Relaxed surfaces of TeP2Ca4 (I-42d)

Miller indices refer to the conventional cell with roughly a = 9.0 Å, c = 8.9 Å. A slab's termination, or an adsorbate's site, needn't be the most stable one. Unless it was free, the lattice is the bulk crystal's, which may come from another functional.

A (100) slab (24 Ca, 12 P and 6 Te atoms), relaxed in r2SCAN with the first 16 atoms held:
42
Lattice="8.9247 0 0 0 8.9982 0 0 0 28.5173" pbc="T T F"
Ca 7.324 6.053 12.009
Ca 3.832 7.444 12.009
Te 6.694 0 12.657
Te 4.462 4.499 12.657
Ca 3.832 1.554 13.305
Ca 7.324 2.945 13.305
P 1.116 2.25 13.797
Ca 1.6 5.147 14.211
Ca 0.631 8.35 14.211
P 7.809 5.639 14.907
P 3.347 7.858 14.907
Ca 5.093 5.147 15.602
Ca 6.063 8.35 15.602
P 5.578 2.25 16.016
Ca 2.862 1.554 16.508
Ca 8.294 2.945 16.508
Te 2.343 4.855 7.843
Te 8.818 8.646 7.84
Ca 1.113 2.254 8.211
Ca 8.32 5.861 8.881
Ca 2.842 7.644 8.875
Ca 6.162 0.472 9.6
Ca 4.996 4.037 9.599
P 5.579 6.753 9.66
P 3.269 1.319 10.199
P 7.889 3.183 10.195
Ca 0.57 0.578 11.073
Ca 1.664 3.92 11.075
P 1.118 6.75 11.522
Te 2.232 4.431 17.131
Te 8.911 8.941 17.123
Ca 2.731 7.303 17.653
Ca 8.177 6.104 18.336
P 5.455 6.94 18.434
Ca 6.095 0.884 18.604
Ca 5.127 3.98 18.897
P 7.848 3.113 19.416
P 3.427 1.599 19.652
Ca 0.755 0.642 19.958
Ca 1.493 4.077 20.087
P 1.404 6.887 20.268
Ca 3.879 7.949 20.674

A (100) slab (24 Ca, 12 P and 6 Te atoms), relaxed in r2SCAN:
42
Lattice="8.9247 0 0 0 8.9982 0 0 0 28.5173" pbc="T T F"
Te 2.409 4.771 7.28
Ca 8.515 5.606 8.31
Ca 3.216 7.522 8.278
Ca 5.129 4.189 8.91
P 5.947 6.882 8.879
Ca 6.064 0.683 9.254
P 7.791 3.131 9.648
P 3.354 1.084 9.761
Ca 1.749 3.748 10.211
Ca 0.649 0.653 10.462
P 1.146 6.743 10.757
Ca 7.34 6.147 11.379
Ca 3.875 7.433 11.464
Te 4.505 4.482 11.974
Te 6.723 0.037 12.135
Ca 7.374 2.978 12.609
Ca 3.856 1.565 12.653
P 1.147 2.231 13.079
Ca 1.603 5.069 13.51
Ca 0.65 8.331 13.527
P 7.809 5.616 14.259
P 3.347 7.826 14.259
Ca 5.091 5.069 15.008
Ca 6.044 8.331 14.99
P 5.547 2.231 15.438
Ca 2.837 1.565 15.865
Ca 8.245 2.978 15.909
Te 8.895 0.037 16.383
Te 2.188 4.482 16.543
Ca 8.278 6.147 17.138
Ca 2.819 7.433 17.054
P 5.548 6.743 17.76
Ca 6.045 0.653 18.055
Ca 4.945 3.748 18.307
P 3.34 1.084 18.756
P 7.828 3.131 18.869
Ca 0.63 0.683 19.263
Ca 1.565 4.189 19.608
P 0.747 6.882 19.638
Ca 7.104 5.606 20.207
Ca 3.478 7.522 20.239
Te 4.285 4.771 21.237

A (100) slab (24 Ca, 12 P and 6 Te atoms), relaxed in r2SCAN with the first 17 atoms held:
42
Lattice="8.9247 0 0 0 8.9982 0 0 0 28.1029" pbc="T T F"
Ca 5.093 5.147 11.595
Ca 6.063 8.35 11.595
P 5.578 2.25 12.009
Ca 2.862 1.554 12.501
Ca 8.294 2.945 12.501
Te 0 0 13.149
Te 2.231 4.499 13.149
Ca 8.294 6.053 13.797
Ca 2.862 7.444 13.797
P 5.578 6.749 14.289
Ca 6.063 0.648 14.703
Ca 5.093 3.851 14.703
P 3.347 1.14 15.399
P 7.809 3.359 15.399
Ca 0.631 0.648 16.094
Ca 1.6 3.851 16.094
P 1.116 6.749 16.508
P 1.116 6.749 7.871
Ca 7.424 6.277 8.234
Ca 3.732 7.22 8.234
Te 6.316 0.105 8.351
Te 4.84 4.394 8.351
Ca 3.812 1.68 9.442
Ca 7.344 2.819 9.442
Ca 1.552 5.031 10.047
Ca 0.679 8.466 10.047
P 1.116 2.25 10.149
P 7.791 5.637 11.01
P 3.365 7.861 11.01
Ca 7.298 6.176 16.944
Ca 3.858 7.321 16.944
Te 6.625 0.161 17.721
Te 4.531 4.338 17.721
Ca 3.682 1.463 18.194
Ca 7.474 3.037 18.194
P 1.116 2.25 18.699
Ca 1.485 5.123 19.255
Ca 0.746 8.374 19.255
P 7.726 6.051 19.934
P 3.43 7.446 19.934
Ca 5.134 5.224 20.449
Ca 6.022 8.273 20.449

A (321) slab (40 Ca, 20 P and 10 Te atoms), relaxed in r2SCAN with the first 29 atoms held:
70
Lattice="7.7715 0 0 -2.7318 19.3435 0 0 0 28.3999" pbc="T T F"
Te 5.124 11.086 11.757
Ca 1.692 2.957 11.898
Ca 0.271 12.665 11.886
Ca 5.329 4.541 12.317
Te -1.408 19.033 12.358
Ca 0.368 7.032 12.49
P -1.368 14.887 12.971
P 2.479 18.003 13.547
Ca 6.653 1.113 13.582
Ca 4.157 13.29 13.68
P 3.888 2.64 13.868
P 5.165 7.457 13.852
Ca 2.956 9.733 13.877
Ca -0.929 9.755 13.94
Te 0 4.186 14.161
Ca 2.918 5.765 14.289
Ca 1.607 15.4 14.302
Ca 5.245 16.985 14.72
Te 1.239 12.132 14.761
Ca 3.015 0.132 14.894
P 1.279 7.987 15.374
P 5.126 11.103 15.951
Ca -1.203 13.557 15.985
Ca 6.804 6.39 16.083
P 0.041 0.557 16.255
Ca 5.603 2.833 16.281
Ca 1.718 2.855 16.344
P 3.803 15.083 16.272
Te -0.085 16.629 16.564
Ca 0.074 18.729 7.984
Ca 1.136 14.969 8.799
P 2.348 1.999 9.035
P 0.042 12.437 8.982
Te 2.638 17.923 9.106
Ca 4.27 4.046 9.229
P -1.266 16.619 9.166
Ca 0.528 4.351 9.285
Te 6.252 6.717 9.443
Ca 0.056 0.435 9.626
Ca -0.615 9.833 9.672
Ca 2.553 11.632 10.027
Ca 5.622 14.044 10.05
P 6.429 2.632 10.585
P 2.553 5.457 11.115
Ca 4.255 0.833 11.215
Ca 3.91 7.876 11.211
P 2.623 14.322 11.285
P 1.371 9.556 11.545
Ca 0.378 16.694 11.524
Ca 4.235 16.69 11.472
Ca 4.184 8.464 16.748
Ca 2.888 18.124 16.794
Te 3.689 5.261 17.22
Ca 0.249 10.06 17.175
Ca 3.001 12.49 17.211
P 3.959 1.015 17.593
P -0.28 4.101 18.275
Ca -1.026 18.937 18.266
Ca 1.208 6.708 18.405
P 6.486 8.157 18.481
P -0.046 12.959 18.578
Ca 2.001 15.149 18.749
Ca 5.549 15.043 18.828
Ca 6.444 1.42 18.931
Ca 5.419 11.066 19.096
Te 2.627 9.381 19.291
Ca 5.643 5.755 19.401
Te 4.198 17.754 19.777
P 3.772 13.278 19.873
Ca 1.589 11.921 20.509

A (211) slab (24 Ca, 12 P and 6 Te atoms), relaxed in r2SCAN with the first 16 atoms held:
42
Lattice="7.7715 0 0 -0.0848 12.6732 0 0 0 25.9149" pbc="T T F"
Ca 1.692 4.754 11.068
Ca 5.329 6.388 11.178
Ca 2.956 11.782 11.726
Ca 6.842 11.815 11.784
Te 1.324 1.632 12.139
P 5.165 9.542 12.133
Ca 2.918 7.964 12.883
Ca 6.653 3.262 13.07
P 3.888 4.815 13.062
Te 0 6.389 13.056
P 5.211 0.846 13.502
P 1.279 10.352 13.527
Ca 3.015 2.548 14.545
Ca 6.804 8.917 14.526
Ca 4.254 11.108 14.736
Ca 0.205 0.069 14.847
Ca 2.886 0.46 7.839
Te 6.222 7.734 7.993
Ca 0.522 5.501 8.236
Ca 4.304 5.253 8.273
P 2.383 3.207 8.459
Te 5.306 12.555 9.216
Ca 0.109 1.727 9.312
Ca 3.992 9.502 9.359
P 1.417 11.375 9.401
P 2.564 7.058 9.81
P 6.469 4.082 9.961
Ca 0.356 8.92 10.273
Ca 4.263 2.462 10.753
Ca 5.429 5.671 15.204
Ca 1.671 5.584 15.743
Te 3.651 8.077 15.94
P 0.066 3.086 16.037
Ca 5.506 1.324 16.563
Ca 1.207 9.787 16.623
P 6.479 11.156 16.59
P 4.058 3.889 17.054
P 7.455 7.173 17.111
Te 2.687 12.454 17.13
Ca 1.965 2.468 17.927
Ca 5.627 9.011 17.941
Ca 6.532 4.716 17.998

A (110) slab (32 Ca, 16 P and 8 Te atoms), relaxed in r2SCAN with the first 18 atoms held:
56
Lattice="7.7715 0 0 -2.4775 14.6137 0 0 0 27.7454" pbc="T T F"
Ca 4.091 6.365 12.249
Ca -1.034 13.671 12.249
Ca 2.767 2.711 12.315
Ca 5.414 10.018 12.315
P 0.002 1.364 13.088
P 2.649 8.671 13.088
Ca 6.901 4.07 13.232
Ca 1.777 11.376 13.232
Te 3.886 0 13.873
Te -1.239 7.307 13.873
Ca 1.68 5.858 14.514
Ca 4.327 13.165 14.514
P 3.926 4.116 14.657
P -1.198 11.423 14.657
Ca 1.718 1.975 15.43
Ca 4.365 9.282 15.43
Ca 5.603 1.975 15.497
Ca 0.479 9.282 15.497
Te 1.609 3.789 7.3
Ca 3.974 1.97 8.23
Ca -0.917 9.161 8.351
P 6.259 0.384 8.499
P 1.337 7.87 8.617
Ca -0.356 5.649 9.037
Ca 3.112 5.814 9.06
Ca -2.08 13.272 9.209
Ca 1.975 13.1 9.286
Ca 0.392 2.243 9.674
P 5.281 7.74 10.007
P 2.561 0.412 10.055
Ca 3.002 9.474 10.129
Te 5.264 3.748 10.477
Te 0.025 11.07 10.519
Ca 5.639 0.557 11.39
Ca 0.453 7.721 11.405
P 3.934 12.281 11.4
P 1.363 5.041 11.504
P 0.038 4.101 16.217
Ca 5.497 5.79 16.331
P 2.726 11.431 16.386
Ca 0.389 13.223 16.355
Te 7.719 0.001 17.227
Te 2.489 7.393 17.275
P 3.948 1.291 17.66
Ca 5.702 11.432 17.683
P -1.237 8.716 17.751
Ca 2.955 3.977 17.94
Ca 2.629 13.535 18.529
Ca 1.164 10.084 18.578
Ca 6.489 2.742 18.652
Ca 0.047 5.918 18.667
P 5.225 5.105 19.097
P 0.135 12.48 19.246
Ca 4.662 7.618 19.384
Ca 2.023 0.598 19.512
Te 1.139 3.428 20.405

A (112) slab (24 Ca, 12 P and 6 Te atoms), relaxed in r2SCAN with the first 14 atoms held:
42
Lattice="7.7715 0 0 0 12.7254 0 0 0 25.4735" pbc="T T F"
Ca 0.271 0.641 11.163
Ca 4.157 2.54 11.163
Ca 5.519 7.92 11.393
Ca 1.633 7.987 11.393
P 3.803 5.578 12.004
P 7.689 10.329 12.004
P 2.518 0.785 12.905
P 6.404 2.397 12.905
Ca 1.607 3.822 12.952
Ca 5.493 12.084 12.952
Te 7.687 6.363 13.368
Te 3.801 9.544 13.368
Ca 5.245 4.739 14.31
Ca 1.359 11.168 14.31
Ca 5.993 6.506 7.727
Ca 2.107 9.4 7.727
Ca 3.062 1.474 8.011
Ca 6.947 1.707 8.011
P 5.034 3.813 8.322
P 1.148 12.094 8.322
P 0.438 7.463 8.937
P 4.324 8.444 8.937
Ca 2.971 5.744 9.245
Ca 6.856 10.163 9.245
Te 1.232 3.234 9.642
Te 5.118 12.673 9.642
Ca 6.525 4.63 10.863
Ca 2.639 11.276 10.863
Ca 2.799 6.938 14.761
Ca 6.685 8.969 14.761
Ca 4.207 1.536 15.426
Ca 0.321 1.645 15.426
P 2.416 4.109 15.597
P 6.301 11.797 15.597
P 5.141 7.231 16.399
P 1.255 8.675 16.399
Ca 7.742 6.042 16.632
Ca 3.856 9.865 16.632
Te 6.282 3.291 17.249
Te 2.396 12.616 17.249
Ca 3.959 5.089 17.624
Ca 0.073 10.818 17.624
